Relaxed structures from a DFT study of interstitial H in amorphous In-Ga-Zn oxide (In:Ga:Zn = 5:1:3)

They can include metastable forms and reference structures, such as a clean host or a free molecule. Learned potentials proposed many of the starting structures, and made any amorphous part.

A periodic cell (Ga8HIn40O96Zn24, charge +1), relaxed in HSE06:
169
Lattice="12.9704 0 0 0 12.9704 0 0 0 12.9704" pbc="T T T"
O 7.286 10.925 0.035
O 10.647 7.154 0.054
O 10.365 2.636 0.201
O 0.272 4.507 0.28
H 10.05 8.917 0.372
Zn 12.402 11.197 0.387
In 11.123 5.004 0.522
O 10.149 9.88 0.511
Zn 4.143 4.324 0.898
O 7.494 1.775 1.043
O 2.97 5.943 1.036
O 11.178 12.585 0.993
In 7.377 4.218 1.134
O 2.343 0.697 1.175
In 1.153 2.712 1.155
In 4.078 7.718 1.191
Zn 4.383 0.684 1.261
In 2.89 11.055 1.32
O 5.823 8.857 1.405
O 2.588 9.045 1.601
O 4.802 11.753 1.555
Zn 7.493 7.793 1.684
Zn 9.36 2.189 1.767
O 0.804 11.2 1.797
In 6.608 10.696 2.04
In 0.567 9.037 2.198
O 7.398 6.022 2.329
Ga 10.127 9.892 2.324
O 10.54 5.347 2.498
O 4.89 4.087 2.643
O 0.003 1.751 2.686
O 0.54 7.015 2.744
O 8.414 9.292 2.707
In 11.482 0.201 2.892
O 8.172 3.42 2.862
O 1.948 3.799 2.911
In 2.227 5.87 3.04
O 7.055 12.477 3.045
In 1.498 0.169 3.087
O 4.952 1.306 3.067
Zn 6.963 1.671 3.057
O 11.52 8.938 3.054
O 4.282 6.976 3.226
O 9.829 1.262 3.421
Zn 5.752 5.626 3.396
O 10.34 11.322 3.428
O 2.976 11.757 3.504
In 3.708 2.834 3.804
In 11.745 6.49 3.78
In 8.836 5.141 3.914
In 4.944 12.337 3.913
O 5.603 10.318 4.062
In 8.672 12.449 4.253
O 12.85 12.377 4.264
O 0.858 9.599 4.386
O 2.179 1.572 4.514
In 0.489 2.928 4.51
In 4.84 8.447 4.587
O 12.361 4.659 4.7
O 9.744 6.902 4.848
In 8.7 8.845 4.754
In 11.925 10.43 4.775
O 6.868 5.16 4.911
O 6.877 8.027 4.971
Zn 2.273 10.859 5.023
O 7.575 1.429 5.085
O 2.195 6.174 5.127
O 8.085 10.781 5.517
In 9.904 1.872 5.582
In 1.432 8.024 5.61
O 4.301 3.663 5.651
O 12.486 7.16 5.73
O 3.301 9.329 5.692
O 10.119 12.766 5.708
O 12.058 1.912 5.845
O 9.046 3.799 5.788
O 10.347 9.487 5.926
Zn 6.23 10.652 6.027
O 5.2 12.409 6.021
In 6.79 3.459 6.134
Zn 3.704 5.633 6.184
In 0.036 0.141 6.299
O 1.349 3.542 6.438
O 4.745 7.215 6.428
In 6.808 6.669 6.486
O 1.973 12.141 6.501
In 0.028 5.184 6.618
Zn 10.806 7.664 6.562
Zn 6.806 0.473 6.671
O 12.398 11.145 6.739
Ga 3.047 3.19 6.955
In 9.616 11.246 6.989
Zn 3.753 12.5 7.4
O 6.313 2.091 7.543
Zn 9.539 3.886 7.637
O 1.616 8.712 7.578
O 6.638 4.984 7.653
O 9.862 1.867 7.807
In 3.821 8.994 7.794
O 5.767 9.938 7.774
In 1.104 10.757 7.926
O 7.895 12.325 7.894
O 3.146 1.694 8.016
O 11.531 4.355 7.979
O 3.454 4.732 8.002
O 7.862 7.513 8.109
O 0.739 6.061 8.35
O 0.265 0.807 8.411
O 10.969 7.605 8.429
In 11.817 2.347 8.525
O 3.062 10.905 8.666
O 10.473 11.864 8.705
Zn 5.054 5.463 8.8
Zn 5.081 1.774 8.91
Zn 6.504 8.545 9.011
O 4.926 12.804 9.097
Ga 1.724 1.611 9.221
O 4.672 7.605 9.192
In 0.54 7.916 9.236
Zn 1.942 4.916 9.306
Zn 7.862 5.829 9.269
In 6.592 11.438 9.314
In 9.229 0.452 9.385
O 9.251 4.473 9.388
Zn 9.437 8.469 9.432
In 11.068 5.82 9.616
O 0.911 3.207 9.727
O 0.235 10.069 9.693
O 7.878 9.722 10.053
O 6.246 5.535 10.309
In 11.587 11.203 10.259
O 10.708 1.817 10.368
O 4.715 2.981 10.377
O 9.268 6.814 10.455
O 2.194 8.469 10.476
In 3.727 11.761 10.502
O 7.573 12.849 10.602
O 2.581 0.873 10.724
Ga 3.614 7.37 10.738
O 5.317 10.469 10.735
O 12.444 7.062 10.774
O 2.772 5.717 10.875
O 10.564 9.437 10.932
Ga 6.136 3.949 11.127
O 7.539 2.736 11.184
In 9.503 3.43 11.246
O 11.316 4.541 11.328
O 10.057 12.311 11.322
Zn 12.909 3.441 11.442
Zn 1.363 9.834 11.521
Ga 3.693 2.135 11.642
O 12.773 12.176 11.678
In 8.912 10.669 11.784
Ga 11.681 8.241 11.92
O 2.516 11.316 12.146
In 6.979 0.959 12.215
Ga 8.977 6.751 12.221
O 4.624 7.853 12.168
In 6.175 9.265 12.191
Zn 1.422 0.157 12.275
In 11.285 0.841 12.283
O 4.899 0.975 12.413
O 0.225 1.795 12.445
Zn 1.876 5.33 12.499
O 7.85 8.052 12.741
O 2.841 3.255 12.827
O 8.884 4.976 12.783
O 5.774 4.275 12.886
O 12.922 9.277 12.86

A periodic cell (Ga8HIn40O96Zn24, charge -1), relaxed in r2SCAN:
169
Lattice="12.9704 0 0 0 12.9704 0 0 0 12.9704" pbc="T T T"
O 10.794 7.055 0.009
O 7.33 11.262 0
O 5.795 4.303 0.077
O 10.345 2.798 0.247
O 0.309 4.527 0.206
Zn 12.146 11.211 0.403
In 11.144 4.946 0.504
O 10.505 10.072 0.475
Zn 4.094 4.39 0.897
O 10.953 12.813 0.944
O 2.966 6.04 0.955
O 2.291 0.682 1.139
O 7.562 1.54 1.093
In 1.131 2.715 1.108
In 7.539 4.377 1.119
In 4.09 7.827 1.113
Zn 4.334 0.75 1.175
O 5.896 8.956 1.224
In 2.805 11.178 1.24
O 2.601 9.159 1.519
O 4.772 11.821 1.524
Zn 7.525 7.855 1.591
Zn 9.348 2.108 1.736
O 0.65 11.266 1.744
In 6.584 10.762 1.992
In 0.571 9.002 2.073
Ga 10.168 9.768 2.192
O 7.368 6.122 2.304
O 10.499 5.326 2.475
O 12.879 1.755 2.642
O 8.421 9.301 2.645
O 8.12 3.417 2.825
O 4.41 4.441 2.813
O 0.668 6.999 2.764
In 11.404 0.193 2.862
O 4.933 1.383 2.947
O 1.798 3.781 2.877
In 1.38 0.142 3.05
Zn 6.982 1.59 3.006
O 11.534 8.798 2.992
In 2.41 5.83 3.055
O 4.307 7.163 3.146
O 7.037 12.471 3.095
O 10.36 11.246 3.341
Zn 5.721 5.763 3.36
O 9.743 1.244 3.465
O 2.934 11.791 3.458
In 11.776 6.498 3.694
In 3.592 2.783 3.769
In 4.906 12.389 3.882
In 8.844 5.068 4.023
O 5.595 10.353 4.036
O 0.876 9.678 4.265
In 8.702 12.323 4.256
O 12.749 12.416 4.291
O 2.081 1.521 4.472
In 0.413 2.925 4.469
In 4.809 8.502 4.648
O 12.264 4.648 4.711
In 8.64 8.78 4.719
In 11.907 10.389 4.685
O 6.76 5.129 4.841
O 9.735 6.857 4.835
O 6.814 7.943 4.989
Zn 2.234 10.956 5.022
O 7.424 1.406 5.066
O 2.252 6.246 5.139
In 1.432 8.111 5.496
O 8.081 10.714 5.511
In 9.809 1.879 5.596
O 4.496 3.053 5.634
O 12.525 7.171 5.657
O 3.292 9.461 5.706
O 8.907 3.747 5.788
O 10.366 9.407 5.773
O 10.08 12.738 5.755
In 6.606 3.274 5.875
O 11.97 1.981 5.963
Zn 6.224 10.72 6.017
O 5.173 12.48 6.005
O 1.505 3.636 6.229
In 12.809 0.115 6.356
In 6.626 6.526 6.503
O 4.631 7.272 6.507
Zn 10.813 7.623 6.467
O 1.852 12.198 6.484
In 0.128 5.231 6.555
Zn 6.82 0.434 6.736
O 12.306 11.06 6.707
Zn 3.182 6.048 6.835
Ga 3.118 3.064 6.852
In 9.692 11.119 7.067
Zn 3.67 12.699 7.366
O 1.563 8.811 7.498
O 6.724 4.717 7.559
O 9.671 1.888 7.801
O 6.801 2.111 7.76
In 3.798 9.131 7.844
O 5.795 9.983 7.761
O 2.994 1.589 7.907
Zn 8.458 3.468 7.879
In 1.044 10.811 7.927
O 7.905 12.22 7.906
O 3.585 4.513 7.987
O 1.39 6.179 8.019
O 7.799 7.365 8.03
O 11.906 4.442 8.126
O 11.258 7.479 8.311
H 9.324 9.713 8.269
O 0.144 0.924 8.437
In 11.616 2.417 8.358
O 10.706 12.186 8.58
O 3.004 11.018 8.662
Zn 5.255 4.625 8.851
Zn 6.579 8.517 8.941
O 4.924 12.854 8.974
In 0.542 7.877 9.107
Ga 1.667 1.669 9.164
O 4.73 7.825 9.218
O 9.225 4.449 9.345
Zn 2.082 4.894 9.316
Zn 7.899 5.915 9.348
Zn 9.744 8.501 9.25
In 6.516 11.396 9.329
In 9.168 0.411 9.365
Zn 5.919 1.503 9.372
In 11.064 5.747 9.576
O 0.191 10.089 9.693
O 1.146 3.297 9.842
In 11.497 11.241 10.198
O 7.26 0.244 10.343
O 10.611 1.826 10.348
O 4.889 2.95 10.338
O 6.296 5.374 10.282
O 7.556 9.685 10.322
O 9.338 6.926 10.359
O 2.205 8.462 10.371
In 3.633 11.976 10.463
O 2.533 0.918 10.695
O 12.511 7.021 10.702
Ga 3.667 7.399 10.662
O 2.87 5.728 10.869
O 10.628 9.374 10.88
O 5.197 10.785 10.904
In 9.467 3.454 11.238
O 9.789 12.237 11.22
Ga 6.228 3.896 11.327
O 11.315 4.507 11.288
O 7.572 2.668 11.42
Zn 12.952 3.483 11.372
Zn 1.377 9.825 11.435
Ga 3.72 2.149 11.558
O 12.584 12.203 11.702
Ga 11.775 8.224 11.931
In 6.18 9.376 12.029
In 9.026 10.402 11.994
O 4.695 7.874 12.097
O 2.377 11.395 12.089
Zn 1.291 0.16 12.226
In 11.194 0.899 12.194
Ga 9.123 6.92 12.17
O 4.903 0.941 12.329
In 7.037 0.518 12.383
O 0.177 1.818 12.394
Zn 1.86 5.422 12.445
O 8.835 5.137 12.644
O 8.076 8.313 12.714
O 2.904 3.234 12.808
O 0.098 9.19 12.824

A periodic cell (Ga8HIn40O96Zn24, charge -1), relaxed in HSE06:
169
Lattice="12.9704 0 0 0 12.9704 0 0 0 12.9704" pbc="T T T"
O 7.321 11.248 0.005
O 5.816 4.311 0.087
O 10.351 2.804 0.238
O 0.311 4.525 0.203
Zn 12.143 11.217 0.411
In 11.147 4.944 0.494
O 10.489 10.097 0.484
Zn 4.112 4.389 0.909
O 2.99 6.048 0.97
O 11 12.838 0.953
O 2.277 0.682 1.146
O 7.588 1.421 1.121
In 1.133 2.72 1.106
In 7.553 4.47 1.114
In 4.093 7.844 1.122
Zn 4.317 0.732 1.189
O 5.897 8.97 1.213
In 2.785 11.167 1.242
O 2.592 9.154 1.519
O 4.742 11.804 1.531
Zn 7.539 7.895 1.584
Zn 9.326 2.111 1.716
O 0.658 11.248 1.745
In 6.554 10.771 1.987
In 0.568 8.996 2.079
Ga 10.18 9.779 2.2
O 7.359 6.166 2.304
O 10.523 5.323 2.468
O 12.891 1.768 2.644
O 8.442 9.309 2.662
O 8.129 3.446 2.767
O 4.411 4.439 2.828
O 0.668 6.994 2.758
In 11.405 0.225 2.87
O 1.81 3.788 2.869
In 1.384 0.154 3.048
O 4.913 1.364 2.963
Zn 6.972 1.564 3.002
O 11.548 8.815 2.988
In 2.415 5.834 3.053
O 4.322 7.175 3.144
O 7.017 12.432 3.131
O 10.378 11.261 3.341
Zn 5.728 5.763 3.366
O 9.734 1.24 3.467
O 2.924 11.803 3.468
In 11.792 6.479 3.692
In 3.595 2.784 3.773
In 4.894 12.375 3.896
In 8.864 5.047 4.026
O 5.563 10.338 4.042
In 8.708 12.293 4.234
O 0.863 9.667 4.289
O 12.754 12.432 4.275
O 2.072 1.537 4.465
In 0.421 2.938 4.457
O 12.272 4.642 4.718
In 4.811 8.483 4.664
In 8.647 8.768 4.719
In 11.911 10.415 4.689
O 6.79 5.126 4.835
O 9.738 6.849 4.817
O 7.382 1.442 5.045
O 6.821 7.956 5.017
Zn 2.243 10.931 5.017
O 2.279 6.279 5.117
In 1.419 8.102 5.508
O 8.083 10.698 5.505
In 9.819 1.861 5.592
O 4.488 3.068 5.632
O 12.533 7.141 5.653
O 3.292 9.436 5.718
O 8.931 3.723 5.769
O 10.375 9.418 5.763
O 10.013 12.737 5.757
O 11.979 1.957 5.939
In 6.599 3.277 5.866
Zn 6.227 10.712 6.013
O 5.179 12.477 6.002
O 1.513 3.658 6.212
In 12.888 0.14 6.334
Zn 10.829 7.631 6.447
In 6.629 6.518 6.498
O 4.646 7.254 6.507
O 1.873 12.183 6.486
In 0.112 5.211 6.57
Zn 6.826 0.446 6.72
O 12.325 11.112 6.689
Zn 3.183 6.042 6.822
Ga 3.114 3.075 6.851
In 9.659 11.119 7.064
Zn 3.677 12.708 7.364
O 6.727 4.704 7.532
O 1.546 8.812 7.497
O 9.676 1.868 7.803
O 6.796 2.114 7.755
In 3.791 9.148 7.841
O 5.779 9.998 7.766
O 2.978 1.599 7.898
Zn 8.465 3.455 7.867
In 1.03 10.803 7.92
O 7.885 12.219 7.915
O 3.591 4.514 7.988
O 1.378 6.176 8.011
O 7.76 7.346 8.04
O 11.906 4.414 8.135
H 9.292 9.686 8.242
O 11.26 7.453 8.295
O 0.152 0.952 8.426
In 11.602 2.397 8.357
O 10.669 12.139 8.596
O 2.979 11.008 8.67
Zn 5.276 4.592 8.839
Zn 6.565 8.529 8.932
O 4.909 12.849 8.983
In 0.547 7.872 9.105
Ga 1.673 1.683 9.173
O 4.699 7.863 9.224
Zn 9.784 8.494 9.244
O 9.228 4.433 9.343
Zn 2.099 4.909 9.321
Zn 7.906 5.905 9.35
In 6.502 11.404 9.334
In 9.168 0.391 9.372
Zn 5.92 1.49 9.365
In 11.063 5.734 9.569
O 0.168 10.096 9.677
O 1.174 3.307 9.86
In 11.483 11.234 10.213
O 7.266 0.248 10.349
O 6.309 5.339 10.276
O 9.351 6.918 10.347
O 7.526 9.701 10.331
O 10.605 1.81 10.352
O 4.904 2.933 10.356
O 2.176 8.469 10.379
In 3.614 11.96 10.453
O 2.544 0.917 10.696
O 12.497 7.027 10.678
Ga 3.649 7.429 10.671
O 2.856 5.761 10.879
O 10.621 9.373 10.889
O 5.197 10.825 10.922
In 9.477 3.448 11.237
O 9.786 12.227 11.231
Ga 6.24 3.881 11.341
O 11.315 4.504 11.279
Zn 12.957 3.481 11.375
Zn 1.35 9.837 11.434
O 7.592 2.671 11.464
Ga 3.729 2.139 11.572
O 12.576 12.203 11.697
Ga 11.78 8.217 11.921
In 6.169 9.399 12.028
In 9.018 10.401 12.003
O 4.673 7.916 12.103
O 2.373 11.396 12.089
Zn 1.287 0.161 12.224
In 11.2 0.9 12.196
Ga 9.137 6.932 12.153
In 7.033 0.512 12.381
O 4.92 0.962 12.362
O 0.176 1.819 12.4
Zn 1.873 5.437 12.471
O 8.849 5.154 12.633
O 8.081 8.313 12.699
O 2.92 3.225 12.825
O 0.086 9.182 12.826
O 10.804 7.048 12.965

A periodic cell (Ga8HIn40O96Zn24, charge -1), relaxed in r2SCAN:
169
Lattice="12.9704 0 0 0 12.9704 0 0 0 12.9704" pbc="T T T"
O 7.363 11.258 0.022
O 5.802 4.343 0.088
O 10.851 7.013 0.07
O 0.328 4.509 0.225
O 10.363 2.8 0.265
Zn 12.161 11.203 0.362
In 11.159 4.91 0.547
O 10.522 10.118 0.559
Zn 4.1 4.412 0.91
O 10.968 12.825 0.928
O 2.968 6.062 0.975
O 7.565 1.534 1.104
In 1.162 2.696 1.092
In 7.547 4.397 1.131
In 4.093 7.854 1.14
O 2.314 0.701 1.152
Zn 4.349 0.761 1.183
O 5.921 8.954 1.243
In 2.814 11.201 1.231
O 4.788 11.829 1.518
Zn 7.556 7.866 1.619
O 2.635 9.196 1.62
Zn 9.348 2.11 1.735
O 0.657 11.297 1.74
In 6.596 10.766 2.007
In 0.585 9.045 2.118
O 7.396 6.133 2.334
Ga 10.193 9.802 2.262
O 10.514 5.331 2.518
O 12.893 1.777 2.63
O 8.438 9.322 2.679
In 11.424 0.209 2.841
O 8.121 3.425 2.833
O 4.424 4.443 2.827
O 0.696 7.042 2.819
O 1.819 3.79 2.88
In 1.396 0.159 3.041
O 4.931 1.397 2.961
Zn 6.973 1.624 3.011
In 2.426 5.845 3.075
O 11.553 8.825 3.056
O 7.034 12.488 3.098
O 4.333 7.164 3.162
Zn 5.737 5.759 3.374
O 10.377 11.287 3.401
O 9.769 1.261 3.471
O 2.955 11.82 3.463
In 11.782 6.543 3.719
In 3.589 2.79 3.79
In 4.927 12.403 3.892
In 8.86 5.088 4.029
O 5.601 10.362 4.05
O 0.872 9.731 4.328
In 8.696 12.377 4.255
O 12.768 12.456 4.295
In 0.418 2.977 4.442
O 2.052 1.53 4.505
O 12.285 4.692 4.724
In 4.832 8.498 4.665
In 8.672 8.79 4.737
In 11.924 10.469 4.768
O 6.783 5.155 4.862
O 9.75 6.878 4.869
O 6.842 7.976 5.022
Zn 2.296 10.955 5.019
O 7.429 1.432 5.066
O 2.282 6.265 5.159
In 1.445 8.124 5.503
O 8.087 10.736 5.511
In 9.847 1.92 5.591
O 4.514 3.068 5.643
O 12.541 7.194 5.686
O 3.32 9.46 5.724
O 8.927 3.769 5.799
O 10.391 9.426 5.81
O 10.038 12.79 5.786
O 11.998 2.027 5.945
In 6.625 3.3 5.886
Zn 6.225 10.718 6.026
O 5.21 12.496 6.015
O 1.528 3.657 6.227
In 0.048 0.249 6.301
In 6.672 6.556 6.528
O 4.671 7.284 6.529
Zn 10.838 7.643 6.512
O 1.924 12.197 6.484
In 0.159 5.255 6.571
Zn 6.844 0.463 6.747
O 12.263 11.278 6.795
Ga 3.139 3.097 6.865
Zn 3.213 6.08 6.859
In 9.663 11.159 6.999
Zn 3.719 12.716 7.387
O 1.546 8.863 7.491
O 6.758 4.748 7.578
O 9.704 1.892 7.803
O 6.824 2.139 7.772
O 5.814 10.009 7.786
O 3.017 1.608 7.904
Zn 8.479 3.474 7.895
In 3.796 9.166 7.871
In 1.035 10.857 7.941
O 7.96 12.273 7.931
O 3.607 4.535 8.007
O 1.426 6.215 8.025
O 11.954 4.451 8.147
O 7.854 7.415 8.057
O 11.312 7.449 8.342
O 0.188 0.976 8.416
In 11.635 2.44 8.365
O 9.936 10.243 8.742
O 3.003 11.05 8.683
H 10.893 12.586 8.787
Zn 5.28 4.654 8.862
Zn 6.579 8.517 8.97
O 4.967 12.864 8.978
In 0.528 7.903 9.103
Ga 1.706 1.707 9.174
O 4.726 7.85 9.235
Zn 2.101 4.937 9.338
Zn 9.789 8.485 9.338
In 9.195 0.421 9.381
Zn 5.944 1.523 9.388
O 9.255 4.45 9.354
Zn 7.938 5.931 9.363
In 6.569 11.402 9.359
In 11.107 5.739 9.61
O 0.164 10.098 9.678
O 1.192 3.326 9.872
In 11.362 11.145 10.058
O 6.325 5.396 10.291
O 2.205 8.518 10.348
O 7.283 0.273 10.354
O 10.609 1.845 10.36
O 4.907 2.968 10.351
O 9.373 6.902 10.396
O 7.535 9.656 10.359
In 3.662 11.999 10.475
O 2.556 0.931 10.694
O 12.586 6.989 10.737
Ga 3.65 7.447 10.68
O 2.874 5.77 10.898
O 5.235 10.847 10.95
O 10.693 9.297 11.064
O 9.769 12.207 11.178
In 9.477 3.47 11.264
Ga 6.242 3.92 11.341
O 11.336 4.498 11.311
O 7.581 2.69 11.446
Zn 0 3.478 11.385
Zn 1.333 9.87 11.408
Ga 3.739 2.16 11.569
O 12.537 12.147 11.616
Ga 11.86 8.166 12
In 9.068 10.362 12.038
O 4.667 7.934 12.117
In 6.192 9.394 12.055
O 2.369 11.415 12.084
Zn 1.246 0.127 12.154
In 11.203 0.858 12.153
Ga 9.183 6.93 12.212
O 4.918 0.947 12.335
In 7.046 0.502 12.399
O 0.187 1.789 12.376
Zn 1.851 5.452 12.464
O 8.859 5.147 12.673
O 2.925 3.245 12.817
O 8.118 8.311 12.751
O 0.163 9.172 12.878

A periodic cell (Ga8HIn40O96Zn24, charge -1), relaxed in HSE06:
169
Lattice="12.9704 0 0 0 12.9704 0 0 0 12.9704" pbc="T T T"
O 7.351 11.243 0.024
O 5.822 4.361 0.094
O 10.861 7.006 0.056
O 0.332 4.506 0.224
O 10.371 2.817 0.261
Zn 12.156 11.211 0.372
In 11.165 4.91 0.538
O 10.501 10.15 0.566
Zn 4.118 4.411 0.92
O 11.011 12.856 0.938
O 2.992 6.07 0.989
O 7.603 1.405 1.132
In 1.164 2.699 1.096
In 7.562 4.488 1.123
In 4.096 7.87 1.147
O 2.3 0.702 1.166
Zn 4.331 0.743 1.199
O 5.921 8.969 1.23
In 2.792 11.191 1.236
O 4.756 11.81 1.529
Zn 7.568 7.904 1.607
O 2.623 9.19 1.609
Zn 9.333 2.112 1.717
O 0.664 11.279 1.744
In 6.567 10.775 2.002
In 0.581 9.033 2.118
O 7.393 6.175 2.336
Ga 10.201 9.814 2.267
O 10.533 5.325 2.512
O 12.909 1.784 2.639
O 8.456 9.329 2.691
O 8.123 3.447 2.773
O 4.429 4.443 2.838
O 0.686 7.029 2.8
In 11.43 0.236 2.852
O 1.833 3.797 2.875
O 4.918 1.38 2.976
Zn 6.967 1.597 3.002
O 11.565 8.841 3.045
In 1.403 0.168 3.052
In 2.427 5.851 3.07
O 7.016 12.446 3.137
O 4.347 7.178 3.158
Zn 5.744 5.764 3.379
O 10.39 11.302 3.402
O 9.766 1.257 3.478
O 2.945 11.827 3.479
In 11.797 6.518 3.716
In 3.6 2.794 3.792
In 4.914 12.39 3.906
In 8.876 5.067 4.024
O 5.569 10.345 4.058
In 8.704 12.359 4.241
O 0.86 9.714 4.35
O 12.772 12.463 4.286
In 0.434 2.981 4.439
O 2.061 1.547 4.496
O 12.296 4.679 4.73
In 4.829 8.481 4.683
In 8.672 8.777 4.731
O 9.751 6.867 4.847
In 11.925 10.48 4.762
O 6.811 5.149 4.853
O 7.398 1.453 5.048
O 6.844 7.988 5.049
Zn 2.292 10.935 5.023
O 2.309 6.304 5.132
In 1.43 8.117 5.522
O 8.09 10.724 5.507
In 9.865 1.906 5.592
O 4.513 3.082 5.641
O 12.547 7.161 5.678
O 3.319 9.441 5.742
O 8.947 3.745 5.775
O 10.391 9.428 5.791
O 9.992 12.786 5.797
O 12.01 2.002 5.922
In 6.626 3.298 5.874
Zn 6.226 10.711 6.018
O 5.21 12.493 6.013
O 1.542 3.683 6.211
In 0.058 0.246 6.3
In 6.673 6.544 6.521
O 4.684 7.263 6.527
Zn 10.849 7.644 6.487
O 1.917 12.187 6.491
In 0.14 5.232 6.585
Zn 6.851 0.468 6.735
Zn 3.21 6.071 6.842
O 12.272 11.29 6.777
Ga 3.14 3.105 6.861
In 9.635 11.147 6.994
Zn 3.716 12.725 7.381
O 6.764 4.732 7.548
O 1.532 8.861 7.496
O 9.712 1.881 7.807
O 6.821 2.138 7.765
O 5.8 10.026 7.79
O 3.004 1.618 7.896
Zn 8.486 3.466 7.884
In 3.792 9.186 7.867
In 1.02 10.847 7.934
O 7.95 12.268 7.945
O 3.614 4.535 8.006
O 1.411 6.209 8.015
O 7.812 7.396 8.061
O 11.949 4.423 8.154
O 11.311 7.423 8.322
O 0.191 1.001 8.413
In 11.622 2.422 8.384
O 9.957 10.245 8.727
O 2.979 11.042 8.687
Zn 5.302 4.622 8.846
H 10.897 12.594 8.793
Zn 6.564 8.53 8.959
O 4.95 12.859 8.985
In 0.531 7.897 9.102
Ga 1.71 1.719 9.18
O 4.692 7.89 9.239
Zn 2.117 4.948 9.34
Zn 9.844 8.483 9.333
In 9.195 0.404 9.387
Zn 5.941 1.511 9.38
O 9.255 4.438 9.356
Zn 7.945 5.926 9.365
In 6.552 11.413 9.365
In 11.104 5.728 9.602
O 0.144 10.109 9.665
O 1.213 3.333 9.885
In 11.352 11.146 10.067
O 6.336 5.363 10.28
O 7.288 0.281 10.36
O 10.599 1.833 10.373
O 4.922 2.952 10.369
O 9.387 6.901 10.382
O 2.172 8.521 10.361
O 7.501 9.674 10.361
In 3.64 11.984 10.462
O 2.567 0.932 10.694
O 12.564 7 10.712
Ga 3.631 7.475 10.687
O 2.858 5.8 10.903
O 5.232 10.89 10.968
O 10.684 9.302 11.074
O 9.764 12.192 11.178
In 9.486 3.469 11.268
O 11.339 4.495 11.3
Zn 0.008 3.479 11.391
Ga 6.253 3.909 11.353
Zn 1.308 9.883 11.409
O 7.601 2.699 11.498
Ga 3.748 2.152 11.583
O 12.529 12.151 11.617
Ga 11.86 8.164 11.992
In 9.058 10.362 12.044
O 4.647 7.974 12.122
In 6.177 9.42 12.051
O 2.366 11.417 12.085
Zn 1.245 0.129 12.156
In 11.215 0.861 12.156
Ga 9.198 6.944 12.193
In 7.04 0.493 12.397
O 4.936 0.971 12.371
O 0.19 1.792 12.384
Zn 1.869 5.46 12.489
O 8.873 5.167 12.66
O 8.124 8.313 12.733
O 2.94 3.237 12.833
O 0.149 9.166 12.881
